Relaxed surfaces of YFeWO6 (Pna21)

Miller indices refer to the conventional cell with roughly a = 11.0 Å, b = 5.2 Å, c = 7.3 Å. A slab's termination, or an adsorbate's site, needn't be the most stable one. Unless it was free, the lattice is the bulk crystal's, which may come from another functional.

A (100) slab with O2H added as an adsorbate (8 Fe, 1 H, 50 O, 8 W and 8 Y atoms, net moment 1 μB), relaxed in r2SCAN+U with the first 22 atoms held:
75
Lattice="8.9869 0 0 -3.0356 8.4587 0 0 0 27.1226" pbc="T T F"
O 2.366 4.058 6.283
O 5.342 8.287 6.282
O 1.651 1.12 7.319
O 4.627 5.349 7.32
W 0.14 0.257 7.742
W 3.116 4.486 7.742
O 4.335 2.822 7.889
O -1.676 7.051 7.889
O 7.959 1.817 8.112
O 1.948 6.046 8.112
Fe 6.075 2.196 8.261
Fe 0.063 6.425 8.261
Y 3.055 1.335 9.091
Y 6.031 5.564 9.091
O 2.072 3.449 9.175
O 5.048 7.678 9.175
O 5.419 0.818 9.308
O -0.592 5.047 9.308
O 6.389 3.277 9.844
O 0.378 7.506 9.844
O 0.975 0.956 9.852
O 3.951 5.185 9.852
Y -0.143 2.946 9.973
Y 2.833 7.176 9.982
O 4.004 2.454 10.86
O -2.009 6.68 10.858
Fe 5.884 8.305 10.949
Fe 2.911 4.081 10.952
O 7.582 1.37 11.103
O 1.573 5.598 11.104
W 5.772 1.916 11.24
W -0.241 6.141 11.238
O 5.252 0.272 11.861
O 1.416 2.871 11.867
O -0.758 4.498 11.859
O 4.401 7.111 11.902
O 5.909 2.873 12.748
O -0.1 7.103 12.742
O 0.755 0.268 12.755
O 3.733 4.507 12.765
W 1.277 1.911 13.373
W 4.259 6.142 13.408
O 3.089 1.374 13.508
O 6.071 5.598 13.509
Fe 7.405 4.072 13.663
Fe 1.386 8.308 13.66
O -0.492 2.443 13.757
O 2.484 6.689 13.753
Y 4.35 2.953 14.635
Y -1.663 7.172 14.637
O -0.53 5.176 14.743
O 5.462 0.959 14.763
O 1.896 3.274 14.773
O 4.868 7.457 14.865
O 0.928 0.817 15.303
O 3.912 5.049 15.309
O 6.57 3.438 15.438
O 0.538 7.686 15.425
Y 7.55 1.315 15.528
Y 1.536 5.559 15.501
Fe 1.573 2.197 16.354
O 6.46 6.032 16.444
O 3.461 1.818 16.512
Fe 4.556 6.379 16.462
O 2.803 7.086 16.626
O -0.162 2.81 16.726
W 4.628 0.276 16.843
W -1.376 4.48 16.861
O 6.142 1.12 17.292
O 0.139 5.346 17.279
O 4.39 5.688 18.143
O 6.871 4.053 18.324
O 0.894 8.231 18.312
H 3.194 6.87 18.949
O 4.161 6.724 19.019

A (100) slab with O2H added as an adsorbate (8 Fe, 1 H, 50 O, 8 W and 8 Y atoms, net moment 1 μB), relaxed in r2SCAN+U with the first 22 atoms held:
75
Lattice="8.9869 0 0 -3.0356 8.4587 0 0 0 27.1226" pbc="T T F"
O 2.366 4.058 6.283
O 5.342 8.287 6.282
O 1.651 1.12 7.319
O 4.627 5.349 7.32
W 0.14 0.257 7.742
W 3.116 4.486 7.742
O 4.335 2.822 7.889
O -1.676 7.051 7.889
O 7.959 1.817 8.112
O 1.948 6.046 8.112
Fe 6.075 2.196 8.261
Fe 0.063 6.425 8.261
Y 3.055 1.335 9.091
Y 6.031 5.564 9.091
O 2.072 3.449 9.175
O 5.048 7.678 9.175
O 5.419 0.818 9.308
O -0.592 5.047 9.308
O 6.389 3.277 9.844
O 0.378 7.506 9.844
O 0.975 0.956 9.852
O 3.951 5.185 9.852
Y -0.141 2.946 9.971
Y 2.834 7.175 9.984
O 4.003 2.455 10.86
O -2.007 6.679 10.857
Fe 5.882 8.304 10.947
Fe 2.917 4.084 10.961
O 7.582 1.369 11.102
O 1.572 5.598 11.106
W 5.771 1.913 11.237
W -0.24 6.142 11.239
O 5.248 0.271 11.857
O 1.414 2.873 11.866
O -0.757 4.496 11.861
O 4.405 7.111 11.898
O 0.757 0.268 12.749
O 5.908 2.872 12.745
O -0.107 7.093 12.749
O 3.736 4.512 12.771
W 1.274 1.909 13.368
W 4.267 6.154 13.414
O 3.086 1.38 13.504
O 6.08 5.592 13.501
Fe 7.395 4.064 13.648
O 2.485 6.697 13.738
Fe 1.379 8.312 13.661
O -0.496 2.44 13.756
Y 4.345 2.959 14.641
Y -1.671 7.167 14.647
O 5.46 0.96 14.755
O 1.885 3.279 14.772
O -0.552 5.151 14.786
O 4.879 7.463 14.839
O 0.925 0.818 15.302
O 3.905 5.058 15.311
O 6.569 3.435 15.429
O 0.53 7.682 15.415
Y 7.539 1.299 15.515
Y 1.556 5.574 15.478
Fe 1.589 2.192 16.344
O 3.459 1.818 16.493
O 6.474 6.028 16.467
Fe 4.559 6.372 16.491
O 2.793 7.089 16.622
O -0.176 2.809 16.727
W -1.332 4.462 16.818
W 4.638 0.251 16.85
O 6.135 1.133 17.29
O 0.154 5.341 17.263
O 4.374 5.727 18.24
O 6.861 4.091 18.31
O 0.846 8.266 18.305
H 5.957 5.068 18.993
O 5.342 5.878 19.152

A (100) slab with O2H added as an adsorbate (8 Fe, 1 H, 50 O, 8 W and 8 Y atoms, net moment 1 μB), relaxed in r2SCAN+U with the first 22 atoms held:
75
Lattice="8.9869 0 0 -3.0356 8.4587 0 0 0 27.1226" pbc="T T F"
O 2.366 4.058 6.283
O 5.342 8.287 6.282
O 1.651 1.12 7.319
O 4.627 5.349 7.32
W 0.14 0.257 7.742
W 3.116 4.486 7.742
O 4.335 2.822 7.889
O -1.676 7.051 7.889
O 7.959 1.817 8.112
O 1.948 6.046 8.112
Fe 6.075 2.196 8.261
Fe 0.063 6.425 8.261
Y 3.055 1.335 9.091
Y 6.031 5.564 9.091
O 2.072 3.449 9.175
O 5.048 7.678 9.175
O 5.419 0.818 9.308
O -0.592 5.047 9.308
O 6.389 3.277 9.844
O 0.378 7.506 9.844
O 0.975 0.956 9.852
O 3.951 5.185 9.852
Y -0.149 2.946 9.967
Y 2.836 7.178 9.978
O 4.006 2.45 10.857
Fe 2.91 4.08 10.938
O -2.006 6.687 10.861
Fe 5.887 8.309 10.964
O 7.585 1.373 11.106
O 1.571 5.601 11.106
W 5.772 1.911 11.243
W -0.24 6.146 11.245
O 1.415 2.865 11.84
O 5.254 0.27 11.866
O -0.761 4.502 11.867
O 4.392 7.121 11.88
O 5.912 2.872 12.75
O 3.759 4.512 12.714
O 0.749 0.266 12.814
O -0.107 7.095 12.756
W 1.296 1.937 13.36
W 4.253 6.138 13.382
O 3.095 1.354 13.485
O 6.078 5.632 13.523
Fe 7.402 4.089 13.664
Fe 1.395 8.274 13.667
O -0.482 2.454 13.759
O 2.485 6.663 13.78
Y 4.352 2.936 14.623
O 1.91 3.288 14.687
Y -1.659 7.203 14.677
O 5.462 0.936 14.766
O -0.561 5.184 14.795
O 4.88 7.53 14.822
O 3.923 5.07 15.224
O 0.988 0.903 15.412
O 6.552 3.443 15.426
O 0.551 7.637 15.438
Y 7.559 1.337 15.512
Y 1.525 5.488 15.604
O 3.398 1.728 16.401
Fe 1.63 2.3 16.396
Fe 4.527 6.392 16.362
O 6.398 6.037 16.526
O -0.122 2.855 16.67
O 2.783 7.032 16.756
W 4.638 0.197 16.852
W -1.428 4.499 16.869
O 6.11 1.135 17.268
O 0.009 5.436 17.331
O 2.169 3.814 17.411
O 3.549 4.02 17.669
O 6.81 3.987 18.31
O 0.816 8.334 18.323
H 3.702 3.506 18.479

A (100) slab (8 Fe, 48 O, 8 W and 8 Y atoms), relaxed in r2SCAN+U with the first 22 atoms held:
72
Lattice="8.9869 0 0 -3.0356 8.4587 0 0 0 27.1226" pbc="T T F"
O 2.366 4.058 6.283
O 5.342 8.287 6.282
O 1.651 1.12 7.319
O 4.627 5.349 7.32
W 0.14 0.257 7.742
W 3.116 4.486 7.742
O 4.335 2.822 7.889
O -1.676 7.051 7.889
O 7.959 1.817 8.112
O 1.948 6.046 8.112
Fe 6.075 2.196 8.261
Fe 0.063 6.425 8.261
Y 3.055 1.335 9.091
Y 6.031 5.564 9.091
O 2.072 3.449 9.175
O 5.048 7.678 9.175
O 5.419 0.818 9.308
O -0.592 5.047 9.308
O 6.389 3.277 9.844
O 0.378 7.506 9.844
O 0.975 0.956 9.852
O 3.951 5.185 9.852
Y -0.146 2.947 9.974
Y 2.83 7.176 9.974
O 4.004 2.452 10.86
Fe 2.909 4.079 10.947
O -2.007 6.682 10.86
Fe 5.886 8.309 10.948
O 7.583 1.37 11.104
O 1.572 5.6 11.105
W 5.771 1.915 11.245
W -0.24 6.145 11.245
O 5.252 0.273 11.867
O 1.417 2.872 11.869
O -0.76 4.502 11.867
O 4.393 7.102 11.869
O 0.76 0.272 12.755
O 5.911 2.872 12.752
O 3.735 4.503 12.754
O -0.101 7.102 12.752
W 1.279 1.915 13.377
W 4.254 6.145 13.376
O 3.09 1.371 13.515
O 6.065 5.6 13.517
Fe 7.403 4.079 13.673
Fe 1.392 8.308 13.675
O -0.488 2.452 13.761
O 2.487 6.681 13.762
Y 4.348 2.948 14.647
Y -1.663 7.177 14.647
O 5.468 0.956 14.771
O 1.896 3.278 14.776
O -0.543 5.185 14.771
O 4.871 7.507 14.776
O 0.927 0.818 15.313
O 3.902 5.047 15.314
O 6.566 3.449 15.447
O 0.555 7.678 15.447
Y 7.549 1.336 15.532
Y 1.537 5.565 15.532
Fe 1.582 2.197 16.36
Fe 4.556 6.425 16.36
O 3.466 1.818 16.509
O 6.44 6.048 16.509
O -0.157 2.823 16.733
O 2.817 7.052 16.733
W 4.635 0.258 16.88
W -1.378 4.487 16.88
O 6.146 1.121 17.302
O 0.133 5.351 17.303
O 6.86 4.056 18.339
O 0.848 8.288 18.34
